Relaxed structures from a DFT study of one Br atom on free-standing pristine monolayer h-BN

They can include metastable forms, forms that only their symmetry keeps from distorting, and reference structures, such as a clean host or a free molecule. Many lattices were held, and may come from another functional. Learned potentials proposed many of the starting structures, and made any amorphous part.

A sheet (36 B, 1 Br and 36 N atoms, net moment 1 μB), relaxed in r2SCAN+rVV10:
73
Lattice="14.9898 0 0 -7.4949 12.9816 0 0 0 14" pbc="T T F"
N 1.266 0.732 5.624
N 3.764 0.731 5.61
N 6.262 0.731 5.601
N 8.76 0.732 5.604
N 11.257 0.732 5.619
N 13.758 0.732 5.631
B 0.019 1.455 5.624
B 2.515 1.453 5.614
B 5.013 1.453 5.604
B 7.51 1.453 5.603
B 10.007 1.455 5.612
B 12.507 1.453 5.63
N 0.017 2.895 5.616
N 2.515 2.895 5.606
N 5.013 2.895 5.601
N 7.511 2.895 5.604
N 10.009 2.896 5.613
N 12.508 2.893 5.625
B -1.232 3.616 5.621
B 1.266 3.616 5.609
B 3.764 3.616 5.603
B 6.262 3.616 5.605
B 8.76 3.617 5.612
B 11.258 3.616 5.622
N -1.233 5.058 5.618
N 1.265 5.058 5.605
N 3.764 5.058 5.602
N 6.262 5.058 5.609
N 8.76 5.059 5.62
N 11.259 5.058 5.625
B -2.482 5.78 5.623
B 0.016 5.78 5.611
B 2.514 5.779 5.602
B 5.013 5.778 5.609
B 7.511 5.779 5.619
B 10.009 5.78 5.627
N -2.482 7.222 5.624
N 0.017 7.222 5.609
N 2.514 7.221 5.601
N 5.013 7.221 5.614
N 7.511 7.221 5.627
N 10.009 7.222 5.633
B -3.731 7.943 5.63
B -1.233 7.943 5.616
B 1.266 7.943 5.605
B 3.763 7.94 5.609
B 6.262 7.94 5.625
B 8.76 7.943 5.635
N -3.732 9.386 5.629
N -1.233 9.386 5.612
N 1.266 9.386 5.606
N 3.764 9.384 5.613
N 6.262 9.384 5.633
N 8.759 9.386 5.641
B -4.98 10.107 5.634
B -2.482 10.107 5.618
B 0.016 10.107 5.606
B 2.514 10.106 5.613
B 7.511 10.106 5.644
N -4.98 11.549 5.627
N -2.482 11.549 5.613
N 0.015 11.549 5.6
N 2.513 11.55 5.608
N 7.512 11.55 5.641
B -6.226 12.272 5.632
B -3.731 12.271 5.617
B -1.234 12.271 5.604
B 1.262 12.272 5.603
B 5.012 10.088 5.659
N 5.012 11.549 5.695
B 3.747 12.28 5.652
B 6.278 12.28 5.668
Br 4.98 11.539 8.4

A sheet (36 B, 1 Br and 36 N atoms, net moment 1 μB), relaxed in r2SCAN+rVV10:
73
Lattice="14.9898 0 0 -7.4949 12.9816 0 0 0 14" pbc="T T F"
N 6.237 0.726 5.627
N 8.735 0.726 5.592
N 11.232 0.726 5.582
N 13.73 0.727 5.606
B 4.99 1.448 5.643
B 7.486 1.447 5.61
B 9.983 1.447 5.587
B 12.479 1.448 5.589
B -0.026 1.457 5.65
N -0.011 2.89 5.596
N 2.49 2.891 5.629
N 4.988 2.89 5.632
N 7.486 2.889 5.613
N 9.984 2.889 5.592
N 12.482 2.89 5.584
B -1.261 3.613 5.585
B 1.24 3.611 5.61
B 3.741 3.613 5.623
B 6.237 3.611 5.621
B 8.735 3.611 5.605
B 11.232 3.611 5.59
N -1.259 5.054 5.581
N 1.24 5.052 5.589
N 3.739 5.053 5.606
N 6.237 5.053 5.615
N 8.735 5.053 5.611
N 11.233 5.053 5.595
B -2.508 5.775 5.591
B -0.01 5.774 5.582
B 2.49 5.774 5.593
B 4.988 5.775 5.608
B 7.486 5.774 5.617
B 9.984 5.774 5.61
N -2.508 7.217 5.599
N -0.009 7.216 5.58
N 2.489 7.216 5.583
N 4.987 7.217 5.601
N 7.486 7.216 5.622
N 9.984 7.216 5.623
B -3.757 7.937 5.62
B -1.259 7.938 5.593
B 1.24 7.938 5.58
B 3.738 7.938 5.59
B 6.236 7.937 5.614
B 8.735 7.937 5.632
N -3.757 9.379 5.636
N -1.259 9.381 5.602
N 1.24 9.38 5.578
N 3.739 9.38 5.588
N 6.236 9.379 5.617
N 8.735 9.379 5.647
B -2.508 10.101 5.628
B -0.009 10.101 5.592
B 2.489 10.101 5.581
B 4.988 10.101 5.602
B 7.485 10.098 5.638
N -2.509 11.544 5.643
N -0.01 11.544 5.599
N 2.489 11.544 5.581
N 4.989 11.545 5.6
N 7.485 11.542 5.643
B -1.258 12.265 5.623
B 1.24 12.265 5.589
B 3.738 12.265 5.587
B 6.236 12.265 5.622
N 1.238 0.727 5.712
N 3.74 0.727 5.662
B 2.505 1.457 5.682
B -5.005 10.098 5.653
N -5.006 11.542 5.668
B -6.256 12.246 5.689
B -3.756 12.265 5.666
Br 1.205 0.755 8.422

A sheet (36 B, 1 Br and 36 N atoms, net moment 1 μB), relaxed in r2SCAN+rVV10:
73
Lattice="14.9898 0 0 -7.4949 12.9816 0 0 0 14" pbc="T T F"
N 1.243 0.726 5.618
N 3.74 0.725 5.617
N 6.238 0.725 5.612
N 8.736 0.725 5.61
N 11.234 0.725 5.612
N 13.731 0.726 5.615
B -0.008 1.447 5.624
B 2.493 1.448 5.618
B 4.99 1.446 5.615
B 7.487 1.446 5.611
B 9.984 1.446 5.612
B 12.481 1.448 5.615
N -0.008 2.887 5.624
N 2.491 2.889 5.618
N 4.989 2.888 5.616
N 7.487 2.888 5.612
N 9.985 2.888 5.613
N 12.483 2.889 5.617
B -1.258 3.609 5.625
B 1.242 3.609 5.625
B 3.74 3.61 5.619
B 6.238 3.609 5.616
B 8.736 3.609 5.615
B 11.234 3.61 5.619
N -1.257 5.051 5.632
N 1.241 5.051 5.629
N 3.74 5.052 5.623
N 6.238 5.052 5.618
N 8.736 5.051 5.619
N 11.234 5.052 5.626
B -2.506 5.773 5.632
B -0.008 5.773 5.634
B 2.49 5.773 5.628
B 4.989 5.772 5.621
B 7.487 5.772 5.62
B 9.985 5.772 5.624
N -2.507 7.216 5.635
N -0.008 7.215 5.636
N 2.491 7.216 5.63
N 4.989 7.215 5.621
N 7.487 7.214 5.621
N 9.986 7.215 5.626
B -3.756 7.936 5.632
B -1.257 7.937 5.636
B 1.241 7.937 5.632
B 3.74 7.936 5.626
B 6.237 7.933 5.621
B 8.737 7.933 5.623
N -3.757 9.38 5.63
N -1.257 9.379 5.631
N 1.242 9.379 5.628
N 3.741 9.38 5.624
N 6.238 9.377 5.619
N 8.736 9.377 5.621
B -5.004 10.1 5.628
B -2.506 10.101 5.627
B -0.008 10.1 5.626
B 2.49 10.1 5.623
B 4.988 10.1 5.624
N -5.003 11.543 5.619
N -2.506 11.543 5.618
N -0.008 11.543 5.617
N 2.489 11.543 5.614
N 4.987 11.543 5.614
B -3.752 12.265 5.618
B -1.257 12.264 5.616
B 1.241 12.264 5.614
B 3.736 12.265 5.613
B 6.221 12.273 5.648
B 7.487 10.081 5.652
N 7.487 11.542 5.682
B -6.237 12.273 5.651
Br 7.479 11.528 8.39
